Relaxed structures from a DFT study of Cr on Au's site at the intrinsic stacking fault on (111) in Au (Fm-3m)

They can include metastable forms and reference structures, such as a clean host or a free molecule. Learned potentials proposed many of the starting structures, and made any amorphous part.

A guest at one site (Au131Cr, net moment 4.2 μB), relaxed in r2SCAN:
132
Lattice="8.7494 -5.0515 0 0 10.1029 0 0 0 26.2413" pbc="T T T"
Au 2.916 0.017 0.004
Au 1.473 2.517 0.004
Au 4.36 2.517 0.004
Au 5.833 -3.368 2.361
Au 1.474 -0.815 2.361
Au 4.359 -0.815 2.361
Au 7.291 -0.842 2.361
Au 0.031 1.684 2.361
Cr 2.916 1.684 2.361
Au 5.802 1.684 2.361
Au 1.474 4.183 2.361
Au 4.359 4.183 2.361
Au 7.291 4.21 2.361
Au 0 6.735 2.361
Au 2.916 6.735 2.361
Au 7.295 -4.209 4.736
Au 5.83 -1.681 4.736
Au 8.745 -1.681 4.744
Au 7.288 0.843 4.736
Au 1.473 0.85 4.717
Au 4.36 0.85 4.717
Au 2.916 3.351 4.717
Au 5.837 3.37 4.744
Au 1.459 5.89 4.736
Au 4.374 5.89 4.736
Au 0.002 8.422 4.736
Au 2.916 8.414 4.744
Au 4.376 -2.525 7.121
Au 7.292 -2.527 7.121
Au 2.916 0.002 7.116
Au 5.834 -0.001 7.12
Au 1.46 2.525 7.116
Au 4.373 2.525 7.116
Au 7.291 2.524 7.121
Au 0.001 5.052 7.121
Au 2.916 5.053 7.12
Au 5.832 5.052 7.121
Au 8.748 5.051 7.12
Au 1.457 7.578 7.121
Au 5.833 -3.368 9.502
Au 1.458 -0.842 9.501
Au 4.375 -0.842 9.501
Au 7.294 -0.843 9.505
Au 0 1.683 9.501
Au 2.916 1.684 9.499
Au 5.833 1.683 9.501
Au 1.459 4.21 9.501
Au 4.374 4.21 9.501
Au 7.288 4.208 9.505
Au 0 6.735 9.502
Au 2.916 6.738 9.505
Au 7.291 -4.209 11.895
Au 2.916 -1.682 11.896
Au 5.832 -1.684 11.895
Au 1.458 0.842 11.893
Au 4.375 0.842 11.893
Au 7.291 0.842 11.895
Au 0.001 3.367 11.896
Au 2.916 3.368 11.893
Au 5.832 3.367 11.896
Au 1.458 5.893 11.895
Au 4.375 5.893 11.895
Au 0 8.419 11.895
Au 5.833 -3.368 14.302
Au 1.457 -0.841 14.302
Au 4.375 -0.841 14.302
Au 7.292 -0.842 14.301
Au 0 1.683 14.302
Au 2.916 1.684 14.299
Au 5.833 1.683 14.302
Au 1.459 4.21 14.302
Au 4.374 4.21 14.302
Au 7.29 4.209 14.301
Au 0 6.735 14.302
Au 2.916 6.736 14.301
Au 7.291 -4.21 16.694
Au 2.916 -1.683 16.694
Au 5.833 -1.684 16.694
Au 1.46 0.843 16.694
Au 4.373 0.843 16.694
Au 7.291 0.842 16.694
Au 0 3.367 16.694
Au 2.916 3.366 16.694
Au 5.832 3.367 16.694
Au 1.458 5.893 16.694
Au 4.375 5.893 16.694
Au 0 8.419 16.694
Au 4.375 -2.525 19.076
Au 7.292 -2.526 19.076
Au 0.001 0.001 19.075
Au 2.916 0 19.079
Au 5.832 0.001 19.075
Au 1.458 2.526 19.079
Au 4.375 2.526 19.079
Au 7.291 2.525 19.076
Au 0.001 5.051 19.076
Au 2.916 5.05 19.075
Au 5.832 5.051 19.076
Au 1.458 7.578 19.076
Au 5.833 -3.368 21.458
Au 1.459 -0.842 21.46
Au 4.374 -0.842 21.46
Au 7.289 -0.84 21.455
Au 0 1.684 21.46
Au 2.916 1.684 21.462
Au 5.833 1.684 21.46
Au 1.458 4.209 21.46
Au 4.375 4.209 21.46
Au 7.294 4.211 21.455
Au 0 6.735 21.458
Au 2.916 6.732 21.455
Au 7.292 -4.208 23.841
Au 5.832 -1.684 23.841
Au 8.748 -1.683 23.841
Au 1.46 0.843 23.846
Au 4.373 0.843 23.846
Au 7.291 0.843 23.841
Au 2.916 3.365 23.846
Au 5.834 3.368 23.841
Au 1.457 5.892 23.841
Au 4.376 5.892 23.841
Au 0.001 8.419 23.841
Au 2.916 8.418 23.841
Au 4.374 -2.522 26.226
Au 7.295 -2.527 26.226
Au 5.837 -0.002 26.218
Au 7.288 2.525 26.226
Au 0.002 5.049 26.226
Au 5.83 5.049 26.226
Au 8.745 5.049 26.218
Au 2.916 5.056 26.218
Au 1.459 7.581 26.226

A guest at one site (Au131Cr, net moment 4.3 μB), relaxed in r2SCAN:
132
Lattice="8.7494 -5.0515 0 0 10.1029 0 0 0 26.2413" pbc="T T T"
Au 5.833 -3.368 2.362
Au 1.458 -0.842 2.364
Au 4.374 -0.842 2.361
Au 7.292 -0.842 2.362
Au 0 1.684 2.364
Au 2.916 1.684 2.364
Au 5.833 1.683 2.362
Au 1.458 4.209 2.361
Au 4.374 4.21 2.362
Au 7.292 4.21 2.361
Au 0 6.736 2.362
Au 2.917 6.736 2.362
Au 7.291 -4.209 4.746
Au 2.916 -1.684 4.746
Au 5.83 -1.682 4.742
Au 1.458 0.842 4.747
Au 4.375 0.843 4.746
Au 7.291 0.842 4.745
Au -0.001 3.367 4.746
Au 2.917 3.367 4.746
Au 5.835 3.369 4.742
Au 1.458 5.89 4.742
Au 4.375 5.893 4.745
Au 0.001 8.419 4.746
Au 4.373 -2.525 7.126
Au 7.291 -2.525 7.127
Au 0.002 0.001 7.131
Au 2.915 0.001 7.131
Au 5.831 0.001 7.126
Au 1.458 2.524 7.131
Au 4.375 2.526 7.127
Au 7.293 2.526 7.126
Au 0 5.05 7.126
Au 2.917 5.05 7.126
Au 5.834 5.053 7.126
Au 1.458 7.577 7.127
Au 5.835 -3.367 9.509
Au 1.458 -0.825 9.531
Au 4.377 -0.843 9.506
Au 7.292 -0.844 9.509
Au 0.014 1.675 9.531
Au 2.902 1.675 9.531
Au 5.831 1.685 9.509
Au 1.458 4.212 9.506
Au 4.374 4.207 9.509
Au 7.289 4.208 9.506
Au 0.002 6.737 9.509
Au 2.915 6.737 9.509
Au 7.322 -4.212 11.897
Au 2.903 -1.656 11.897
Au 5.835 -1.685 11.897
Cr 1.458 0.842 11.9
Au 4.343 0.84 11.897
Au 7.291 0.842 11.895
Au 0.018 3.342 11.897
Au 2.899 3.342 11.897
Au 5.831 3.367 11.897
Au 1.458 5.895 11.897
Au 4.375 5.893 11.895
Au 0.014 8.447 11.897
Au 5.835 -3.368 14.297
Au 1.458 -0.826 14.276
Au 4.378 -0.844 14.302
Au 7.292 -0.843 14.297
Au 0.013 1.676 14.276
Au 2.903 1.676 14.276
Au 5.831 1.684 14.297
Au 1.458 4.213 14.302
Au 4.374 4.208 14.297
Au 7.288 4.208 14.302
Au 0.001 6.737 14.297
Au 2.916 6.737 14.297
Au 7.291 -4.208 16.691
Au 5.832 -1.683 16.689
Au 8.748 -1.685 16.691
Au 1.458 0.842 16.685
Au 4.374 0.844 16.691
Au 7.291 0.842 16.69
Au 2.918 3.366 16.691
Au 5.834 3.368 16.689
Au 1.458 5.893 16.689
Au 4.375 5.893 16.69
Au 0.002 8.418 16.691
Au 2.915 8.418 16.691
Au 4.377 -2.526 19.073
Au 7.291 -2.526 19.072
Au 0 0 19.07
Au 2.916 0 19.07
Au 5.834 -0.001 19.073
Au 1.458 2.526 19.07
Au 4.375 2.526 19.072
Au 7.289 2.525 19.073
Au 0 5.053 19.073
Au 2.916 5.053 19.073
Au 5.831 5.05 19.073
Au 1.458 7.577 19.072
Au 5.834 -3.369 21.456
Au 1.458 -0.842 21.453
Au 4.374 -0.841 21.453
Au 7.292 -0.842 21.456
Au 0 1.684 21.453
Au 2.917 1.684 21.453
Au 5.832 1.683 21.456
Au 1.458 4.209 21.453
Au 4.373 4.209 21.456
Au 7.292 4.21 21.453
Au 0 6.736 21.456
Au 2.917 6.736 21.456
Au 7.291 -4.21 23.838
Au 2.917 -1.683 23.838
Au 5.833 -1.684 23.837
Au 1.458 0.842 23.834
Au 4.374 0.842 23.838
Au 7.291 0.842 23.838
Au 0 3.368 23.838
Au 2.916 3.368 23.838
Au 5.833 3.368 23.837
Au 1.458 5.893 23.837
Au 4.375 5.893 23.838
Au 0 8.42 23.838
Au 4.375 -2.526 26.22
Au 7.291 -2.526 26.22
Au 0.001 0.001 26.22
Au 2.915 0.001 26.22
Au 5.833 0 26.22
Au 1.458 2.524 26.22
Au 4.375 2.526 26.22
Au 7.291 2.526 26.22
Au 0 5.051 26.22
Au 2.916 5.051 26.22
Au 5.833 5.051 26.22
Au 1.458 7.577 26.22

A guest at one site (Au131Cr, net moment 4.3 μB), relaxed in r2SCAN:
132
Lattice="8.7494 -5.0515 0 0 10.1029 0 0 0 26.2413" pbc="T T T"
Au 5.833 -3.368 2.363
Au 1.459 -0.842 2.365
Au 4.374 -0.842 2.365
Au 7.289 -0.841 2.36
Au 0 1.684 2.365
Au 2.916 1.684 2.366
Au 5.833 1.684 2.365
Au 1.458 4.209 2.365
Au 4.375 4.209 2.365
Au 7.294 4.211 2.36
Au 0 6.735 2.363
Au 2.916 6.733 2.36
Au 7.292 -4.208 4.745
Au 2.916 -1.685 4.746
Au 5.832 -1.684 4.745
Au 7.291 0.843 4.745
Au -0.001 3.368 4.746
Au 5.834 3.368 4.746
Au 1.457 5.892 4.745
Au 4.375 5.892 4.745
Au 0.001 8.419 4.745
Au 1.46 0.843 4.75
Au 4.373 0.843 4.75
Au 2.916 3.365 4.75
Au 4.373 -2.522 7.13
Au 7.295 -2.526 7.13
Au 5.837 -0.002 7.123
Au 7.287 2.525 7.13
Au 0.003 5.049 7.13
Au 5.83 5.049 7.13
Au 8.745 5.049 7.123
Au 2.916 5.056 7.123
Au 1.459 7.581 7.13
Au 2.916 0.017 7.15
Au 1.473 2.517 7.15
Au 4.36 2.517 7.15
Au 5.833 -3.368 9.503
Au 1.474 -0.815 9.505
Au 4.359 -0.815 9.505
Au 7.292 -0.842 9.505
Au 0.031 1.684 9.505
Cr 2.916 1.684 9.508
Au 5.802 1.684 9.505
Au 1.474 4.183 9.505
Au 4.359 4.183 9.505
Au 7.291 4.209 9.505
Au 0 6.735 9.503
Au 2.916 6.736 9.505
Au 7.295 -4.208 11.889
Au 5.829 -1.681 11.889
Au 8.744 -1.681 11.901
Au 7.287 0.844 11.889
Au 1.472 0.85 11.871
Au 4.36 0.85 11.871
Au 2.916 3.351 11.871
Au 5.838 3.371 11.901
Au 1.459 5.889 11.889
Au 4.374 5.889 11.889
Au 0.004 8.422 11.889
Au 2.916 8.413 11.901
Au 5.833 -3.368 14.296
Au 1.458 -0.842 14.299
Au 4.375 -0.842 14.299
Au 7.289 -0.841 14.297
Au 0 1.683 14.299
Au 2.916 1.684 14.293
Au 5.833 1.683 14.299
Au 1.459 4.21 14.299
Au 4.374 4.21 14.299
Au 7.293 4.211 14.297
Au 0 6.735 14.296
Au 2.916 6.733 14.297
Au 5.834 -1.685 16.692
Au 8.748 -1.683 16.691
Au 1.459 0.842 16.689
Au 4.374 0.842 16.689
Au 7.293 0.841 16.692
Au 2.916 3.367 16.689
Au 5.834 3.368 16.691
Au 8.748 3.367 16.692
Au 1.458 5.895 16.692
Au 4.375 5.895 16.692
Au 7.29 5.893 16.692
Au 2.916 8.418 16.691
Au 4.375 -2.525 19.074
Au 7.292 -2.527 19.074
Au 0 0 19.071
Au 2.916 0 19.071
Au 5.833 0 19.071
Au 1.458 2.526 19.071
Au 4.375 2.526 19.071
Au 7.29 2.525 19.074
Au 0.001 5.051 19.074
Au 2.916 5.051 19.071
Au 5.832 5.051 19.074
Au 1.458 7.578 19.074
Au 5.833 -3.368 21.456
Au 1.458 -0.841 21.456
Au 4.375 -0.841 21.456
Au 7.291 -0.842 21.455
Au 0 1.683 21.456
Au 2.916 1.684 21.453
Au 5.833 1.683 21.456
Au 1.459 4.209 21.456
Au 4.374 4.209 21.456
Au 7.291 4.21 21.455
Au 0 6.735 21.456
Au 2.916 6.735 21.455
Au 7.291 -4.21 23.838
Au 2.916 -1.683 23.838
Au 5.833 -1.684 23.838
Au 1.459 0.843 23.838
Au 4.373 0.843 23.838
Au 7.291 0.842 23.838
Au 0 3.367 23.838
Au 2.916 3.366 23.838
Au 5.833 3.367 23.838
Au 1.458 5.893 23.838
Au 4.375 5.893 23.838
Au 0 8.419 23.838
Au 4.375 -2.525 26.221
Au 7.292 -2.526 26.221
Au 0.001 0.001 26.22
Au 2.916 0 26.224
Au 5.832 0.001 26.22
Au 1.458 2.526 26.224
Au 4.375 2.526 26.224
Au 7.291 2.525 26.221
Au 0.001 5.051 26.221
Au 2.916 5.05 26.22
Au 5.832 5.051 26.221
Au 1.458 7.578 26.221

A guest at one site (Au131Cr, net moment 4.2 μB), relaxed in r2SCAN:
132
Lattice="8.7494 -5.0515 0 0 10.1029 0 0 0 26.2413" pbc="T T T"
Au 5.832 -3.367 2.364
Au 1.456 -0.841 2.368
Au 4.374 -0.841 2.364
Au 7.29 -0.843 2.364
Au 0 1.682 2.368
Au 2.917 1.684 2.364
Au 5.834 1.684 2.364
Au 1.459 4.209 2.364
Au 4.375 4.211 2.364
Au 7.293 4.211 2.368
Au 0 6.734 2.364
Au 2.915 6.735 2.364
Au 2.921 -1.686 4.741
Au 5.835 -1.687 4.749
Au 4.371 0.841 4.749
Au 7.292 0.845 4.749
Au 0 3.373 4.741
Au 2.914 3.365 4.749
Au 5.829 3.365 4.741
Au 1.457 5.897 4.749
Au 4.378 5.893 4.749
Au 7.306 -4.218 4.768
Au 1.443 0.833 4.768
Au 0 8.436 4.768
Au 7.307 -2.553 7.124
Au 4.375 -2.526 7.124
Cr 0 0 7.125
Au 2.885 0 7.124
Au 5.833 0 7.124
Au 1.443 2.499 7.124
Au 4.375 2.526 7.124
Au 7.307 2.553 7.124
Au 0 5.052 7.124
Au 2.916 5.051 7.124
Au 5.864 5.051 7.124
Au 1.443 7.604 7.124
Au 5.829 -3.365 9.507
Au 1.444 -0.833 9.479
Au 4.371 -0.841 9.498
Au 7.292 -0.845 9.498
Au 0 1.667 9.479
Au 2.921 1.686 9.507
Au 5.835 1.686 9.498
Au 1.457 4.206 9.498
Au 4.378 4.21 9.498
Au 7.306 4.218 9.479
Au 0 6.73 9.507
Au 2.914 6.738 9.498
Au 7.294 -4.211 11.889
Au 2.918 -1.685 11.892
Au 5.835 -1.684 11.894
Au 1.456 0.841 11.889
Au 4.374 0.84 11.894
Au 7.29 0.844 11.894
Au 0 3.37 11.892
Au 2.914 3.368 11.894
Au 5.831 3.367 11.892
Au 1.459 5.895 11.894
Au 4.376 5.891 11.894
Au 0 8.422 11.889
Au 5.832 -3.367 14.299
Au 1.459 -0.842 14.297
Au 4.376 -0.842 14.3
Au 7.291 -0.841 14.3
Au 0 1.684 14.297
Au 2.917 1.684 14.299
Au 5.832 1.683 14.3
Au 1.459 4.211 14.3
Au 4.373 4.21 14.3
Au 7.291 4.209 14.297
Au 0 6.735 14.299
Au 2.917 6.734 14.3
Au 7.291 -4.21 16.69
Au 2.916 -1.683 16.69
Au 5.834 -1.684 16.693
Au 1.458 0.842 16.69
Au 4.374 0.841 16.693
Au 7.291 0.843 16.693
Au 0 3.367 16.69
Au 2.916 3.367 16.693
Au 5.834 3.368 16.69
Au 1.458 5.894 16.693
Au 4.375 5.893 16.693
Au 0 8.419 16.69
Au 4.375 -2.526 19.074
Au 7.292 -2.526 19.075
Au 0 0 19.071
Au 2.916 -0.001 19.075
Au 5.833 0 19.075
Au 1.457 2.526 19.075
Au 4.375 2.526 19.074
Au 7.291 2.526 19.075
Au 0 5.051 19.074
Au 2.916 5.051 19.075
Au 5.833 5.051 19.075
Au 1.459 7.578 19.075
Au 5.833 -3.368 21.456
Au 1.457 -0.841 21.457
Au 4.375 -0.842 21.457
Au 7.291 -0.842 21.457
Au 0 1.682 21.457
Au 2.916 1.684 21.456
Au 5.833 1.684 21.457
Au 1.458 4.21 21.457
Au 4.375 4.209 21.457
Au 7.293 4.21 21.457
Au 0 6.736 21.456
Au 2.917 6.735 21.457
Au 7.291 -4.21 23.842
Au 2.915 -1.683 23.838
Au 5.834 -1.684 23.839
Au 1.458 0.842 23.842
Au 4.374 0.841 23.839
Au 7.291 0.843 23.839
Au 0 3.366 23.838
Au 2.916 3.367 23.839
Au 5.834 3.368 23.838
Au 1.458 5.894 23.839
Au 4.375 5.893 23.839
Au 0 8.419 23.842
Au 4.372 -2.524 26.219
Au 7.291 -2.526 26.224
Au 0 0 26.226
Au 2.917 0.001 26.224
Au 5.833 0 26.222
Au 1.459 2.526 26.224
Au 4.377 2.527 26.219
Au 7.292 2.525 26.224
Au 0 5.049 26.219
Au 2.916 5.051 26.222
Au 5.833 5.052 26.224
Au 1.458 7.577 26.224

A guest at one site (Au131Cr, net moment 4.2 μB), relaxed in r2SCAN:
132
Lattice="8.7494 -5.0515 0 0 10.1029 0 0 0 26.2413" pbc="T T T"
Au 1.444 -0.833 2.335
Au 0 1.667 2.335
Au 7.306 4.218 2.335
Au 5.829 -3.365 2.362
Au 4.371 -0.841 2.354
Au 7.292 -0.845 2.354
Au 2.921 1.686 2.362
Au 5.835 1.686 2.354
Au 1.457 4.206 2.354
Au 4.378 4.21 2.354
Au 0 6.73 2.362
Au 2.914 6.738 2.354
Au 7.293 -4.211 4.735
Au 2.917 -1.684 4.739
Au 5.834 -1.684 4.739
Au 1.456 0.841 4.735
Au 4.374 0.841 4.739
Au 7.29 0.843 4.739
Au 0 3.369 4.739
Au 2.915 3.368 4.739
Au 5.832 3.367 4.739
Au 1.459 5.894 4.739
Au 4.375 5.892 4.739
Au 0 8.421 4.735
Au 4.377 -2.527 7.124
Au 7.292 -2.525 7.119
Au 0 0 7.118
Au 2.917 -0.001 7.119
Au 5.833 0 7.122
Au 1.458 2.526 7.119
Au 4.372 2.524 7.124
Au 7.291 2.526 7.119
Au 0 5.054 7.124
Au 2.916 5.051 7.122
Au 5.833 5.051 7.119
Au 1.459 7.577 7.119
Au 5.834 -3.368 9.505
Au 1.458 -0.842 9.501
Au 4.374 -0.841 9.503
Au 7.291 -0.843 9.503
Au 0 1.684 9.501
Au 2.915 1.683 9.505
Au 5.834 1.684 9.503
Au 1.458 4.209 9.503
Au 4.375 4.21 9.503
Au 7.291 4.21 9.501
Au 0 6.737 9.505
Au 2.916 6.735 9.503
Au 7.292 -4.21 11.896
Au 2.916 -1.684 11.896
Au 5.833 -1.684 11.896
Au 1.457 0.841 11.896
Au 4.375 0.842 11.896
Au 7.291 0.842 11.896
Au 0 3.368 11.896
Au 2.916 3.368 11.896
Au 5.833 3.368 11.896
Au 1.458 5.894 11.896
Au 4.375 5.893 11.896
Au 0 8.42 11.896
Au 5.833 -3.368 14.302
Au 1.457 -0.841 14.303
Au 4.375 -0.842 14.302
Au 7.291 -0.842 14.302
Au 0 1.683 14.303
Au 2.916 1.684 14.302
Au 5.833 1.684 14.302
Au 1.458 4.209 14.302
Au 4.375 4.21 14.302
Au 7.292 4.21 14.303
Au 0 6.735 14.302
Au 2.916 6.735 14.302
Au 7.291 -4.21 16.697
Au 2.915 -1.683 16.694
Au 5.834 -1.684 16.695
Au 1.458 0.842 16.697
Au 4.374 0.841 16.695
Au 7.291 0.843 16.695
Au 0 3.366 16.694
Au 2.916 3.367 16.695
Au 5.834 3.368 16.694
Au 1.458 5.894 16.695
Au 4.375 5.893 16.695
Au 0 8.419 16.697
Au 4.372 -2.524 19.074
Au 7.291 -2.526 19.079
Au 0 0 19.08
Au 2.917 0.001 19.079
Au 5.833 0 19.077
Au 1.459 2.525 19.079
Au 4.377 2.527 19.074
Au 7.292 2.525 19.079
Au 0 5.049 19.074
Au 2.916 5.051 19.077
Au 5.833 5.052 19.079
Au 1.458 7.577 19.079
Au 5.832 -3.367 21.46
Au 1.456 -0.841 21.464
Au 4.374 -0.841 21.459
Au 7.29 -0.843 21.459
Au 0 1.682 21.464
Au 2.917 1.684 21.46
Au 5.834 1.684 21.459
Au 1.459 4.209 21.459
Au 4.375 4.211 21.459
Au 7.293 4.211 21.464
Au 0 6.734 21.46
Au 2.915 6.735 21.459
Au 2.921 -1.686 23.836
Au 5.835 -1.686 23.844
Au 4.371 0.841 23.844
Au 7.292 0.845 23.844
Au 0 3.373 23.836
Au 2.914 3.365 23.844
Au 5.829 3.365 23.836
Au 1.457 5.897 23.844
Au 4.378 5.893 23.844
Au 7.306 -4.218 23.863
Au 1.444 0.833 23.863
Au 0 8.436 23.863
Au 7.307 -2.553 26.22
Au 4.375 -2.526 26.22
Cr 0 0 26.22
Au 2.885 0 26.22
Au 5.833 0 26.22
Au 1.443 2.499 26.22
Au 4.375 2.526 26.22
Au 7.307 2.553 26.22
Au 0 5.051 26.22
Au 2.916 5.051 26.22
Au 5.864 5.051 26.22
Au 1.443 7.604 26.22
